Relaxed surfaces of SnHg2Ag2Zr14Nb (P42/m)

Miller indices refer to the conventional cell with roughly a = 12.4 Å, c = 5.5 Å. A slab's termination, or an adsorbate's site, needn't be the most stable one. Unless it was free, the lattice is the bulk crystal's, which may come from another functional.

A (100) slab (4 Ag, 4 Hg, 2 Nb, 2 Sn and 28 Zr atoms), relaxed in r2SCAN+rVV10 with the first 16 atoms held:
40
Lattice="5.5281 0 0 0 12.3731 0 0 0 26.7536" pbc="T T F"
Zr 0 2.497 11.206
Ag 0 7.423 11.826
Zr 0 0.023 12.514
Zr 2.764 8.04 13.043
Zr 2.764 1.825 13.102
Zr 1.374 4.937 13.052
Zr 4.154 4.937 13.052
Hg 2.764 11.159 13.083
Zr 0 9.935 13.715
Hg 0 2.457 14.326
Zr 0 7.432 14.89
Nb 1.382 0 15.54
Nb 4.146 0 15.54
Sn 2.764 6.187 15.54
Zr 2.764 9.348 15.517
Zr 2.764 3.025 15.562
Zr 0 9.864 7.631
Zr 2.764 5.451 8.108
Zr 2.764 11.627 8.146
Ag 2.764 8.578 8.156
Zr 1.453 2.537 8.266
Zr 4.075 2.537 8.266
Zr 0 7.403 8.786
Sn 0 0.011 9.298
Zr 0 4.962 9.951
Zr 1.375 9.925 10.536
Zr 4.154 9.925 10.536
Zr 2.764 0.658 10.58
Ag 2.764 3.733 10.64
Zr 2.764 6.766 10.572
Zr 0 4.947 16.21
Hg 0 9.889 16.757
Zr 0 2.454 17.332
Zr 2.764 10.781 17.833
Zr 1.429 7.511 17.89
Zr 4.099 7.511 17.89
Hg 2.764 1.358 18.038
Zr 2.764 4.483 18.084
Zr 0 12.316 18.301
Ag 0 5.141 19.103

A (100) slab (4 Ag, 4 Hg, 2 Nb, 2 Sn and 28 Zr atoms), relaxed in r2SCAN+rVV10 with the first 16 atoms held:
40
Lattice="5.5281 0 0 0 12.3731 0 0 0 26.6844" pbc="T T F"
Zr 2.764 0.65 11.218
Ag 2.764 3.714 11.209
Zr 2.764 6.8 11.216
Zr 1.39 9.886 11.222
Zr 4.138 9.886 11.222
Zr 0 2.497 11.826
Ag 0 7.423 12.445
Zr 0 0.023 13.134
Zr 2.764 1.825 13.721
Zr 1.374 4.937 13.672
Zr 4.154 4.937 13.672
Zr 2.764 8.04 13.662
Hg 2.764 11.159 13.702
Zr 0 9.935 14.334
Hg 0 2.457 14.945
Zr 0 7.432 15.509
Ag 0 4.85 7.7
Zr 0 9.881 8.248
Zr 2.764 5.495 8.68
Ag 2.764 8.602 8.81
Zr 2.764 11.602 8.783
Zr 1.446 2.443 8.854
Zr 4.082 2.443 8.854
Zr 0 7.446 9.417
Sn 0 12.339 9.959
Zr 0 4.982 10.598
Sn 2.764 6.175 16.125
Zr 2.764 9.307 16.148
Nb 1.375 0.003 16.225
Nb 4.153 0.003 16.225
Zr 2.764 3.098 16.201
Zr 0 4.97 16.863
Hg 0 9.861 17.4
Zr 0 2.495 17.981
Zr 1.428 7.443 18.487
Zr 4.1 7.443 18.487
Zr 2.764 10.768 18.457
Hg 2.764 1.383 18.671
Zr 2.764 4.549 18.673
Zr 0 12.326 18.92

A (110) slab (8 Ag, 8 Hg, 4 Nb, 4 Sn and 56 Zr atoms), relaxed in r2SCAN+rVV10 with the first 40 atoms held:
80
Lattice="5.5281 0 0 0 17.4982 0 0 0 32.0335" pbc="T T F"
Zr 2.764 3.919 11.833
Zr 0 17.053 11.848
Zr 1.39 13.999 12.266
Zr 4.138 13.999 12.266
Zr 2.764 6.594 12.658
Zr 0 10.872 12.69
Hg 0 7.87 13.13
Ag 2.764 16.624 13.157
Zr 2.764 9.182 13.549
Zr 0 4.796 13.569
Zr 1.374 1.732 14.034
Zr 4.154 1.732 14.034
Zr 2.764 11.784 14.488
Zr 0 16.199 14.454
Sn 2.764 4.375 14.909
Sn 0 13.124 14.909
Zr 2.764 14.464 15.33
Zr 0 10.048 15.364
Zr 1.374 7.017 15.784
Zr 4.154 7.017 15.784
Zr 0 3.953 16.249
Zr 2.764 17.065 16.269
Hg 0 0.879 16.688
Ag 2.764 9.623 16.661
Zr 0 15.375 17.128
Zr 2.764 2.155 17.161
Zr 1.39 12.248 17.552
Zr 4.138 12.248 17.552
Zr 2.764 4.83 17.985
Zr 0 9.194 17.971
Ag 0 6.127 18.409
Hg 2.764 14.903 18.405
Zr 2.764 7.436 18.839
Zr 0 3.014 18.85
Nb 1.382 0 19.284
Nb 4.146 0 19.284
Zr 2.764 10.062 19.729
Zr 0 14.484 19.717
Hg 2.764 2.595 20.163
Ag 0 11.372 20.158
Zr 0 12.875 7.625
Zr 2.764 8.342 7.811
Hg 0 9.792 7.881
Ag 2.764 1.015 8.102
Zr 2.764 11.002 8.447
Zr 0 6.828 8.475
Zr 1.327 3.531 8.93
Zr 4.202 3.531 8.93
Zr 0 0.419 9.164
Zr 2.764 13.534 9.24
Hg 2.764 6.072 9.617
Ag 0 14.883 9.667
Zr 0 11.786 10.109
Zr 2.764 16.145 10.132
Nb 1.39 8.716 10.471
Nb 4.139 8.716 10.471
Zr 2.764 1.281 10.98
Zr 0 5.706 10.98
Ag 0 2.592 11.417
Hg 2.764 11.337 11.417
Zr 0 8.329 20.586
Zr 2.764 12.644 20.608
Zr 1.378 5.258 21.079
Zr 4.15 5.258 21.079
Zr 2.764 15.297 21.398
Zr 0 2.103 21.493
Hg 0 16.599 21.802
Ag 2.764 7.925 21.907
Zr 2.764 0.437 22.26
Zr 0 13.499 22.458
Zr 1.366 10.477 22.695
Zr 4.162 10.477 22.695
Zr 0 7.354 23.13
Zr 2.764 3.01 23.217
Sn 2.764 13.096 23.709
Sn 0 4.315 23.767
Zr 2.764 5.737 23.836
Zr 0 1.106 24.118
Zr 1.391 15.791 24.305
Zr 4.137 15.791 24.305

A (120) slab (8 Ag, 8 Hg, 4 Nb, 4 Sn and 56 Zr atoms), relaxed in r2SCAN+rVV10 with the first 35 atoms held:
80
Lattice="5.5281 0 0 0 27.6671 0 0 0 26.0429" pbc="T T F"
Zr 1.39 0.017 11.624
Zr 4.138 0.017 11.624
Ag 0 2.767 11.631
Zr 1.374 5.539 11.646
Zr 4.154 5.539 11.646
Hg 0 8.327 11.616
Nb 1.382 11.067 11.629
Nb 4.146 11.067 11.629
Hg 0 13.807 11.642
Zr 1.374 16.595 11.612
Zr 4.154 16.595 11.612
Ag 0 19.367 11.627
Zr 1.39 22.116 11.634
Zr 4.138 22.116 11.634
Sn 0 24.9 11.629
Zr 2.764 2.774 13.009
Zr 2.764 8.344 12.993
Zr 2.764 13.763 13.002
Zr 2.764 19.374 12.991
Zr 2.764 24.925 13.033
Zr 0 9.694 14.325
Ag 2.764 0.002 14.396
Zr 0 1.38 14.389
Zr 0 4.153 14.403
Ag 2.764 5.531 14.396
Zr 0 6.896 14.388
Hg 2.764 11.054 14.369
Zr 0 12.431 14.352
Zr 0 15.196 14.42
Sn 2.764 16.6 14.396
Zr 0 18.005 14.372
Zr 0 20.769 14.44
Hg 2.764 22.147 14.422
Zr 0 26.305 14.403
Zr 0 23.507 14.467
Zr 2.764 13.931 7.57
Sn 2.764 5.588 8.82
Hg 2.764 11.135 8.836
Hg 2.764 0.007 8.861
Zr 0 15.196 8.948
Ag 2.764 16.502 8.933
Zr 0 17.919 8.894
Ag 2.764 22.078 8.944
Zr 0 26.301 8.923
Zr 0 1.357 9.004
Zr 0 4.215 8.996
Zr 0 6.951 8.959
Zr 0 12.472 8.985
Zr 0 20.705 9.028
Zr 0 23.454 8.965
Zr 0 9.76 9.051
Zr 2.764 2.781 10.1
Zr 2.764 8.414 10.102
Zr 2.764 19.336 10.075
Zr 2.764 24.858 10.07
Zr 2.764 13.724 10.277
Zr 2.764 2.728 15.746
Zr 2.764 13.86 15.804
Zr 2.764 19.411 15.811
Zr 2.764 24.857 15.84
Zr 2.764 8.279 15.926
Nb 1.452 22.139 16.995
Nb 4.077 22.139 16.995
Zr 1.398 5.471 17.067
Zr 4.13 5.471 17.067
Zr 1.395 11.125 17.057
Zr 4.133 11.125 17.057
Zr 1.404 16.684 17.124
Zr 4.124 16.684 17.124
Zr 1.409 27.581 17.105
Zr 4.119 27.581 17.105
Ag 0 2.703 17.176
Sn 0 8.312 17.201
Ag 0 13.886 17.198
Hg 0 19.453 17.307
Hg 0 24.805 17.328
Zr 2.764 2.685 18.386
Zr 2.764 13.916 18.428
Zr 2.764 19.813 18.473
Zr 2.764 24.4 18.501

A (210) slab (8 Ag, 8 Hg, 4 Nb, 4 Sn and 56 Zr atoms), relaxed in r2SCAN+rVV10 with the first 31 atoms held:
80
Lattice="5.5281 0 0 0 27.6671 0 0 0 25.8422" pbc="T T F"
Zr 1.39 17.701 10.838
Zr 4.138 17.701 10.838
Zr 2.764 22.676 11.145
Zr 0 6.866 11.324
Sn 2.764 0 11.375
Zr 0 20.801 11.425
Zr 2.764 4.991 11.605
Zr 1.39 9.966 11.911
Zr 4.138 9.966 11.911
Hg 0 23.788 11.957
Zr 2.764 14.938 12.212
Zr 0 12.996 12.48
Hg 2.764 19.949 12.487
Zr 0 26.844 12.513
Zr 2.764 24.85 12.809
Zr 1.374 2.23 13.041
Zr 4.154 2.23 13.041
Ag 0 16.045 13.033
Zr 2.764 7.162 13.318
Zr 0 5.238 13.601
Ag 2.764 12.175 13.586
Zr 0 19.137 13.599
Zr 2.764 17.141 13.846
Sn 0 8.3 14.141
Nb 1.382 22.134 14.141
Nb 4.146 22.134 14.141
Zr 2.764 27.126 14.437
Ag 2.764 4.425 14.697
Zr 0 11.362 14.682
Zr 0 25.13 14.684
Zr 2.764 9.438 14.965
Ag 0 27.025 7.611
Zr 1.4 13.298 7.824
Zr 4.129 13.298 7.824
Zr 2.764 18.128 8.03
Zr 0 2.979 8.068
Zr 0 16.371 8.185
Ag 2.764 23.32 8.213
Zr 2.764 0.344 8.35
Sn 0 19.432 8.559
Nb 1.258 5.533 8.9
Nb 4.271 5.533 8.9
Zr 2.764 10.504 8.937
Zr 0 8.555 9.128
Zr 0 22.524 9.125
Ag 2.764 15.486 9.184
Zr 2.764 20.501 9.483
Ag 0 11.53 9.681
Zr 2.764 2.839 9.788
Zr 1.382 25.458 9.765
Zr 4.146 25.458 9.765
Zr 0 0.833 10.096
Hg 2.764 7.779 10.164
Zr 0 14.662 10.305
Zr 2.764 12.7 10.598
Hg 0 3.789 10.899
Ag 0 0.574 15.21
Zr 1.387 14.391 15.274
Zr 4.141 14.391 15.274
Zr 2.764 19.378 15.46
Zr 0 17.418 15.774
Hg 2.764 24.38 15.837
Zr 0 3.587 15.869
Zr 2.764 1.646 16.186
Hg 0 20.427 16.317
Zr 1.373 6.605 16.358
Zr 4.155 6.605 16.358
Zr 2.764 11.645 16.595
Zr 0 23.381 16.718
Zr 2.764 21.679 16.855
Zr 0 9.607 17.005
Sn 2.764 16.635 16.983
Zr 1.311 26.596 17.3
Zr 4.217 26.596 17.3
Hg 0 12.642 17.464
Zr 2.764 4.063 17.579
Hg 2.764 8.825 17.901
Zr 0 15.581 17.875
Zr 0 1.751 17.953
Zr 2.764 13.867 18.151

A (211) slab (12 Ag, 12 Hg, 6 Nb, 6 Sn and 84 Zr atoms), relaxed in r2SCAN+rVV10:
120
Lattice="13.5519 0 0 -4.5101 15.9685 0 0 0 26.6609" pbc="T T F"
Zr 6.572 11.938 7.715
Zr 0.878 4.836 7.84
Zr 3.966 5.257 7.907
Ag -0.014 1.83 8.032
Hg 4.555 9.75 8.008
Zr 8.529 14.609 8.095
Zr 5.391 14.872 8.139
Zr 2.13 7.825 8.257
Zr -0.21 15.815 8.397
Zr 10.595 9.035 8.582
Zr 2.913 2.71 8.719
Zr 6.175 2.567 8.771
Hg 6.793 5.77 8.753
Nb 7.449 8.841 8.788
Ag -2.264 13.642 8.795
Zr 11.178 3.722 9.029
Zr 8.936 11.569 9.121
Zr 0.693 12.48 9.189
Sn 9.023 1.564 9.327
Zr 4.053 12.573 9.26
Sn -0.019 9.543 9.378
Zr -0.621 6.485 9.559
Zr 9.579 6.628 9.605
Zr 2.244 15.426 9.695
Zr 4.501 7.513 9.88
Zr 11.86 0.401 9.997
Zr 1.683 0.45 9.988
Ag 2.241 5.435 10.273
Hg 6.786 13.379 10.303
Zr 2.858 10.315 10.43
Zr -0.007 3.353 10.538
Nb 6.277 10.413 10.497
Zr -2.209 11.316 10.583
Zr 5.05 4.269 10.744
Zr 8.513 4.293 10.744
Ag 4.527 1.259 10.955
Hg 9.072 9.282 11.147
Zr -0.497 14.2 11.118
Zr -4.001 14.204 11.186
Zr 4.511 15.1 11.324
Zr 6.841 7.269 11.364
Zr -1.696 8.13 11.573
Zr 1.661 8.059 11.571
Ag 11.31 5.098 11.746
Hg 2.294 13.069 11.734
Zr 7.308 2.04 11.861
Zr 10.738 2.093 11.888
Zr 2.255 3.024 12.09
Zr 0.065 10.979 12.129
Nb 5.076 11.966 12.371
Zr 8.415 11.95 12.398
Ag -0.009 0.945 12.53
Hg 4.533 8.93 12.604
Zr 0.558 5.886 12.772
Zr 3.959 5.887 12.766
Zr 9.113 6.845 12.984
Zr 6.719 14.796 12.977
Zr -1.695 15.804 13.058
Zr 1.753 15.787 13.086
Sn 6.787 4.778 13.33
Sn -2.244 12.763 13.33
Zr 7.311 9.738 13.575
Zr 10.759 9.721 13.603
Zr 4.461 2.712 13.677
Zr 2.344 10.73 13.684
Zr -0.537 3.671 13.888
Zr 9.615 3.67 13.895
Hg 9.04 0.627 14.057
Ag 0.03 8.612 14.131
Zr 0.649 13.575 14.263
Nb 3.988 13.559 14.29
Zr 8.999 14.546 14.532
Zr 11.319 6.533 14.571
Zr 2.836 7.463 14.773
Zr 6.266 7.516 14.8
Ag 2.264 4.459 14.915
Hg 6.77 12.456 14.927
Zr 1.717 1.426 15.088
Zr 11.912 1.497 15.09
Zr 6.733 2.288 15.297
Zr 4.552 10.425 15.337
Hg 4.502 0.275 15.514
Zr -0.488 11.321 15.475
Zr 9.56 11.325 15.543
Ag 9.047 8.298 15.705
Zr 5.061 5.263 15.917
Zr 8.524 5.287 15.916
Zr 0.029 6.204 16.123
Zr -2.279 14.209 16.078
Nb 2.787 15.112 16.164
Zr 6.206 15.21 16.231
Ag 11.333 4.122 16.388
Hg 2.277 12.147 16.358
Zr -1.661 9.106 16.673
Zr 1.714 9.155 16.663
Zr 9.073 2.043 16.781
Zr 6.82 10.1 16.966
Zr 3.995 2.929 17.056
Zr 0.642 3.071 17.102
Sn 0.041 0.013 17.282
Sn 4.551 7.993 17.334
Zr 5.01 12.952 17.401
Zr 8.37 13.046 17.472
Zr 0.127 13.956 17.54
Zr 2.395 5.834 17.631
Nb 6.124 0.715 17.873
Hg 6.78 3.787 17.908
Zr 10.661 6.846 17.942
Zr 7.399 6.989 17.89
Ag -2.224 11.884 17.866
Zr 2.978 0.522 18.079
Zr 9.274 9.71 18.264
Zr 11.444 1.732 18.404
Zr 3.672 10.653 18.522
Ag 0.036 7.727 18.629
Zr 0.535 10.916 18.566
Hg 4.509 15.775 18.653
Zr 9.608 4.3 18.754
Zr -0.856 4.72 18.821
Zr 2.491 13.587 18.945

A (001) slab (8 Ag, 8 Hg, 4 Nb, 4 Sn and 56 Zr atoms), relaxed in r2SCAN+rVV10 with the first 40 atoms held:
80
Lattice="12.3731 0 0 0 12.3731 0 0 0 24.6823" pbc="T T F"
Nb 0 0 10.272
Zr 7.436 2.488 10.28
Zr 2.488 4.937 10.264
Zr 9.886 7.436 10.264
Zr 4.937 9.886 10.28
Zr 4.941 0.65 11.654
Hg 9.916 1.214 11.654
Zr 2.438 1.825 11.654
Zr 12.35 3.025 11.654
Ag 4.95 3.714 11.654
Zr 9.876 4.333 11.654
Zr 7.43 5.573 11.654
Sn 0 6.187 11.654
Zr 4.944 6.8 11.654
Zr 2.497 8.04 11.654
Ag 7.423 8.659 11.654
Zr 0.023 9.348 11.654
Zr 9.935 10.548 11.654
Hg 2.457 11.159 11.654
Zr 7.432 11.723 11.654
Nb 0 0 13.036
Zr 7.436 2.488 13.028
Zr 2.488 4.937 13.044
Zr 9.886 7.436 13.044
Zr 4.937 9.886 13.028
Zr 3.025 0.023 14.418
Sn 6.187 0 14.418
Zr 10.548 2.438 14.418
Hg 1.214 2.457 14.418
Zr 4.333 2.497 14.418
Zr 5.573 4.944 14.418
Zr 11.723 4.941 14.418
Ag 8.659 4.95 14.418
Zr 0.65 7.432 14.418
Ag 3.714 7.423 14.418
Zr 6.8 7.43 14.418
Zr 1.825 9.935 14.418
Zr 8.04 9.876 14.418
Hg 11.159 9.916 14.418
Zr 9.348 12.35 14.418
Zr 7.573 2.679 7.602
Zr 2.52 5.015 7.608
Zr 9.853 7.358 7.608
Zr 4.8 9.694 7.602
Nb 0 0 7.815
Sn 6.187 0 8.716
Hg 1.255 2.486 8.762
Hg 11.118 9.887 8.762
Zr 9.354 0.018 8.939
Zr 10.571 2.382 8.943
Ag 8.696 4.97 8.877
Zr 11.772 4.98 8.931
Zr 0.601 7.393 8.931
Ag 3.678 7.403 8.877
Zr 1.802 9.991 8.943
Zr 3.019 12.355 8.939
Zr 4.375 2.525 8.963
Zr 5.545 4.914 8.972
Zr 6.828 7.459 8.972
Zr 7.998 9.849 8.963
Nb 0 0 15.73
Zr 7.408 2.482 15.963
Zr 2.495 4.924 15.974
Zr 9.878 7.449 15.974
Zr 4.965 9.891 15.963
Zr 2.401 1.712 17.043
Zr 9.972 10.661 17.043
Zr 4.91 0.644 17.093
Hg 9.904 1.265 17.148
Zr 12.307 3.055 17.073
Ag 4.912 3.702 17.115
Zr 9.897 4.343 17.056
Zr 7.366 5.535 17.075
Zr 5.007 6.838 17.075
Zr 2.476 8.03 17.056
Ag 7.461 8.672 17.115
Zr 0.066 9.318 17.073
Hg 2.469 11.108 17.148
Zr 7.463 11.729 17.093
Sn 0 6.187 17.234

A (101) slab (12 Ag, 12 Hg, 6 Nb, 6 Sn and 84 Zr atoms), relaxed in r2SCAN+rVV10 with the first 50 atoms held:
120
Lattice="12.3731 0 0 0 13.5519 0 0 0 29.8985" pbc="T T F"
Zr 9.876 8.467 12.041
Zr 9.886 11.867 12.045
Zr 8.04 1.103 12.304
Hg 11.159 1.139 12.288
Zr 1.825 1.157 12.28
Ag 4.95 7.901 12.294
Nb 0 3.946 12.547
Zr 12.35 7.272 12.575
Zr 2.438 6.176 13.065
Zr 2.488 9.585 13.064
Hg 9.916 5.618 13.314
Zr 0.65 12.423 13.301
Ag 3.714 12.415 13.305
Zr 6.8 12.421 13.302
Zr 4.941 5.103 13.544
Zr 4.937 1.678 13.569
Zr 7.436 7.342 14.049
Zr 7.432 3.917 14.074
Hg 2.457 3.402 14.304
Zr 11.723 10.149 14.317
Zr 5.573 10.151 14.316
Ag 8.659 10.157 14.313
Zr 9.935 2.844 14.554
Zr 9.886 12.988 14.554
Zr 0.023 1.748 15.043
Nb 0 5.074 15.071
Ag 7.423 1.119 15.324
Hg 1.214 7.881 15.33
Zr 4.333 7.917 15.314
Zr 10.548 7.863 15.338
Zr 2.497 0.554 15.577
Zr 2.488 10.705 15.573
Zr 4.937 2.799 16.078
Zr 4.944 12.974 16.082
Sn 6.187 5.638 16.333
Zr 9.348 5.617 16.342
Zr 3.025 5.658 16.323
Sn 0 12.414 16.333
Zr 7.436 8.476 16.587
Zr 7.43 11.853 16.583
Zr 9.886 0.57 17.092
Zr 9.876 10.722 17.089
Zr 1.825 3.412 17.327
Hg 11.159 3.394 17.335
Ag 4.95 10.156 17.341
Zr 8.04 3.358 17.351
Nb 0 6.201 17.595
Zr 12.35 9.527 17.622
Zr 2.438 8.431 18.112
Zr 2.488 11.84 18.112
Zr 12.099 4.949 7.776
Nb 12.297 1.889 7.89
Zr 2.257 7.126 8.036
Zr 2.283 3.929 8.141
Hg 9.81 3.241 8.367
Ag 3.789 10.019 8.379
Zr 0.837 10.284 8.399
Zr 6.882 10.338 8.517
Zr 4.773 12.809 8.539
Zr 4.934 2.788 8.606
Zr 7.449 4.948 8.912
Zr 7.341 1.621 9.068
Hg 2.445 1.087 9.208
Zr 11.711 7.939 9.208
Ag 8.583 7.909 9.321
Zr 5.562 7.951 9.322
Zr 10.051 10.633 9.42
Zr 9.934 0.531 9.591
Zr 12.356 13.02 10.012
Nb 0.009 2.89 10.119
Zr 4.347 5.632 10.151
Ag 7.444 12.45 10.229
Zr 10.487 5.663 10.312
Hg 1.178 5.65 10.355
Zr 2.433 8.412 10.499
Zr 2.47 11.842 10.576
Zr 4.945 0.532 10.991
Zr 4.968 10.747 11.03
Zr 3.057 3.424 11.284
Sn 6.186 3.378 11.266
Zr 9.264 3.374 11.311
Sn 0.002 10.138 11.286
Zr 7.394 6.179 11.514
Zr 7.47 9.623 11.521
Zr 6.821 1.104 18.332
Zr 0.732 1.11 18.385
Ag 3.738 1.106 18.368
Hg 9.89 7.875 18.358
Zr 4.951 3.943 18.641
Zr 4.922 7.369 18.645
Zr 7.372 6.186 19.146
Zr 7.42 9.62 19.136
Hg 2.489 5.631 19.273
Ag 8.675 12.411 19.324
Zr 5.58 12.393 19.363
Zr 11.762 12.393 19.367
Zr 9.959 1.654 19.612
Zr 9.889 5.116 19.599
Nb 0.078 7.239 20.043
Zr 0.024 3.994 20.05
Zr 4.329 10.116 20.331
Ag 7.453 3.341 20.383
Hg 1.238 10.149 20.357
Zr 10.537 10.078 20.359
Zr 2.544 2.806 20.608
Zr 2.444 12.996 20.703
Zr 5.067 1.763 20.985
Zr 4.755 5.206 21.215
Zr 2.991 7.863 21.3
Sn 0.063 1.19 21.422
Zr 9.277 7.885 21.362
Sn 6.192 7.945 21.487
Zr 7.567 0.553 21.59
Zr 7.554 10.894 21.63
Zr 10.094 12.91 21.875
Zr 9.995 2.896 22.07
Zr 1.607 5.48 22.072
Zr 7.954 5.507 22.115
Ag 5.047 12.567 22.179
Hg 11.011 5.659 22.292

A (130) slab (12 Ag, 12 Hg, 6 Nb, 6 Sn and 84 Zr atoms), relaxed in r2SCAN+rVV10 with the first 46 atoms held:
120
Lattice="5.5281 0 0 0 39.1271 0 0 0 26.7227" pbc="T T F"
Hg 0 14.453 11.212
Ag 2.764 34.038 11.196
Zr 2.764 3.321 11.413
Zr 0 32.675 11.397
Nb 1.382 11.738 11.586
Nb 4.146 11.738 11.586
Zr 2.764 20.155 11.76
Zr 0 29.928 11.776
Hg 0 9.024 11.961
Ag 2.764 28.565 11.977
Zr 0 27.215 12.178
Zr 2.764 36.948 12.156
Zr 1.374 6.268 12.385
Zr 4.154 6.268 12.385
Zr 2.764 14.601 12.565
Zr 0 24.454 12.636
Ag 0 3.522 12.763
Hg 2.764 23.102 12.785
Zr 0 21.741 12.997
Zr 2.764 31.491 12.96
Zr 1.39 0.799 13.144
Zr 4.138 0.799 13.144
Zr 2.764 9.236 13.322
Zr 0 18.994 13.32
Sn 2.764 17.607 13.543
Sn 0 37.171 13.543
Zr 0 16.22 13.765
Zr 2.764 25.979 13.764
Zr 1.39 34.416 13.942
Zr 4.138 34.416 13.942
Zr 2.764 3.724 14.126
Zr 0 13.474 14.089
Hg 2.764 12.113 14.301
Ag 0 31.693 14.323
Zr 0 10.76 14.449
Zr 2.764 20.613 14.521
Zr 1.374 28.946 14.7
Zr 4.154 28.946 14.7
Zr 0 7.999 14.908
Zr 2.764 37.393 14.93
Ag 2.764 6.649 15.108
Hg 0 26.191 15.125
Zr 0 5.286 15.31
Zr 2.764 15.06 15.325
Nb 1.382 23.476 15.499
Nb 4.146 23.476 15.499
Zr 2.764 30.68 7.592
Zr 2.764 8.487 7.895
Hg 0 36.365 8.048
Nb 1.43 39.054 8.017
Nb 4.098 39.054 8.017
Ag 2.764 16.852 8.192
Zr 0 18.249 8.178
Zr 0 15.511 8.341
Zr 2.764 25.174 8.294
Zr 1.387 33.607 8.529
Zr 4.141 33.607 8.529
Zr 2.764 2.528 8.556
Ag 0 30.892 8.819
Hg 2.764 11.277 8.867
Zr 0 12.715 8.865
Zr 2.764 19.678 9.079
Zr 0 9.978 9.187
Zr 1.43 28.172 9.311
Zr 4.098 28.172 9.311
Zr 2.764 36.644 9.283
Sn 2.764 5.819 9.479
Zr 0 7.257 9.464
Sn 0 25.399 9.529
Zr 2.764 14.152 9.707
Zr 0 4.466 9.93
Zr 0 1.711 10.11
Zr 1.426 22.681 10.1
Zr 4.103 22.681 10.1
Zr 2.764 31.1 10.214
Ag 0 20.001 10.401
Hg 2.764 0.346 10.552
Zr 2.764 8.777 10.584
Zr 0 38.126 10.583
Zr 1.368 17.183 10.81
Zr 4.161 17.183 10.81
Zr 2.764 25.644 10.982
Zr 0 35.347 10.978
Zr 0 2.541 15.663
Zr 2.764 31.859 15.711
Ag 2.764 1.181 15.854
Hg 0 20.743 15.859
Zr 0 38.951 16.039
Zr 2.764 9.578 16.105
Zr 1.368 18.017 16.271
Zr 4.16 18.017 16.271
Zr 0 36.196 16.482
Zr 2.764 26.386 16.649
Ag 0 15.212 16.679
Zr 0 33.404 16.796
Hg 2.764 34.85 16.763
Zr 2.764 4.134 16.998
Zr 1.426 12.544 16.985
Zr 4.102 12.544 16.985
Zr 0 30.72 17.158
Zr 2.764 21.004 17.357
Sn 0 9.851 17.554
Zr 0 27.946 17.577
Sn 2.764 29.35 17.579
Zr 2.764 37.832 17.75
Zr 1.422 7.104 17.754
Zr 4.107 7.104 17.754
Zr 0 25.133 17.841
Zr 2.764 15.53 18.012
Ag 0 4.362 18.137
Zr 0 22.445 18.246
Hg 2.764 23.839 18.209
Zr 2.764 32.386 18.374
Zr 1.412 1.637 18.459
Zr 4.116 1.637 18.459
Zr 2.764 10.072 18.8
Zr 0 19.65 18.758
Zr 0 16.929 18.918
Ag 2.764 18.333 18.9
Hg 0 38.154 18.931

A (111) slab (12 Ag, 12 Hg, 6 Nb, 6 Sn and 84 Zr atoms), relaxed in r2SCAN+rVV10 with the first 44 atoms held:
120
Lattice="13.5519 0 0 2.255 13.3629 0 0 0 28.7858" pbc="T T F"
Zr 2.833 1.812 11.939
Zr 13.008 1.808 11.933
Zr 14.65 11.818 11.914
Ag 1.136 4.394 12.173
Zr 2.819 6.966 12.39
Zr 12.963 7.012 12.409
Zr 3.384 10.344 12.415
Sn 10.169 2.869 12.64
Zr 5.658 8.757 12.865
Zr 6.222 12.135 12.89
Zr 9.631 12.089 12.872
Ag 5.651 1.343 13.107
Zr 3.954 3.925 13.342
Zr 7.331 3.93 13.348
Zr 7.944 7.283 13.367
Ag 3.392 13.18 13.576
Zr 10.19 5.792 13.843
Nb 10.733 9.074 13.809
Zr 14.059 9.105 13.792
Hg 12.405 11.638 14.027
Zr 11.873 0.849 14.283
Zr 8.449 0.863 14.261
Zr 12.449 4.2 14.283
Hg 7.926 10.099 14.507
Zr 1.131 2.675 14.739
Zr 1.685 6.007 14.741
Zr 5.085 6 14.734
Sn 3.393 8.597 14.977
Zr 3.401 1.156 15.215
Zr 5.101 11.187 15.213
Zr 15.253 11.194 15.22
Hg 12.413 7.095 15.447
Zr 6.21 2.982 15.671
Zr 9.635 2.968 15.693
Zr 7.89 12.994 15.671
Hg 7.934 5.556 15.927
Nb 9.606 8.12 16.145
Zr 10.149 11.402 16.111
Zr 6.28 8.089 16.163
Ag 3.395 4.014 16.378
Zr 12.395 9.911 16.587
Zr 2.833 13.269 16.612
Zr 13.008 13.264 16.606
Ag 12.433 2.488 16.847
Ag 3.413 6.514 7.696
Zr 5.11 9.186 7.727
Zr 14.971 8.905 7.922
Sn 12.422 4.846 8.014
Zr 5.5 12.39 7.99
Zr 7.774 10.765 8.234
Zr 6.279 0.834 8.274
Zr 9.684 0.356 8.368
Ag 7.983 3.213 8.563
Zr 9.701 5.985 8.604
Zr 6.123 5.566 8.79
Zr 10.252 9.257 8.837
Ag 3.466 1.775 9.068
Zr 2.732 10.982 9.116
Zr 12.422 7.688 9.246
Hg 12.427 0.241 9.38
Nb 13.025 10.92 9.377
Zr 0.603 2.804 9.467
Zr 10.685 2.785 9.521
Zr 1.119 6.1 9.602
Hg 10.116 12.001 9.791
Zr 7.328 7.956 9.864
Zr 3.982 7.966 10.048
Zr 3.369 4.588 10.097
Sn 5.63 10.528 10.331
Zr 7.365 13.05 10.515
Zr 5.65 3.054 10.622
Zr 3.904 13.095 10.562
Hg 14.703 8.964 10.849
Zr 7.904 1.499 10.949
Zr 11.884 4.844 10.991
Zr 8.44 4.953 10.954
Hg 10.16 7.433 11.255
Zr 12.388 13.278 11.424
Zr 8.505 9.967 11.495
Nb 11.835 9.986 11.517
Ag 5.651 5.951 11.69
Zr 10.759 5.06 17.064
Zr 14.111 5.062 17.141
Zr 14.656 8.451 17.176
Sn 7.908 0.953 17.337
Zr 7.414 10.21 17.529
Zr 3.357 6.901 17.601
Zr 3.936 10.24 17.57
Ag 5.672 12.792 17.775
Zr 5.082 1.934 18.045
Zr 1.724 2.022 18.026
Zr 5.652 5.415 18.025
Ag 14.665 11.265 18.188
Nb 8.511 7.242 18.423
Zr 7.904 3.854 18.457
Zr 11.88 7.189 18.472
Hg 10.199 9.751 18.622
Zr 10.18 2.292 18.979
Zr 11.822 12.349 19.03
Zr 8.478 12.326 19.103
Hg 5.607 8.29 19.183
Zr 12.423 0.774 19.336
Zr 2.787 4.135 19.378
Zr 12.859 4.052 19.505
Sn 1.141 6.657 19.801
Zr 3.44 12.532 19.809
Hg 10.103 5.12 20.011
Zr 2.729 9.334 19.978
Zr 12.997 9.32 19.959
Zr 5.7 11.125 20.227
Zr 7.463 1.292 20.313
Zr 3.992 0.975 20.386
Nb 7.367 6.179 20.41
Hg 5.578 3.629 20.514
Zr 4.184 6.2 20.653
Zr 7.945 9.346 20.673
Ag 1.109 1.968 20.883
Zr 10.253 7.87 20.971
Zr 14.217 11.613 20.973
Zr 10.525 11.033 21.205
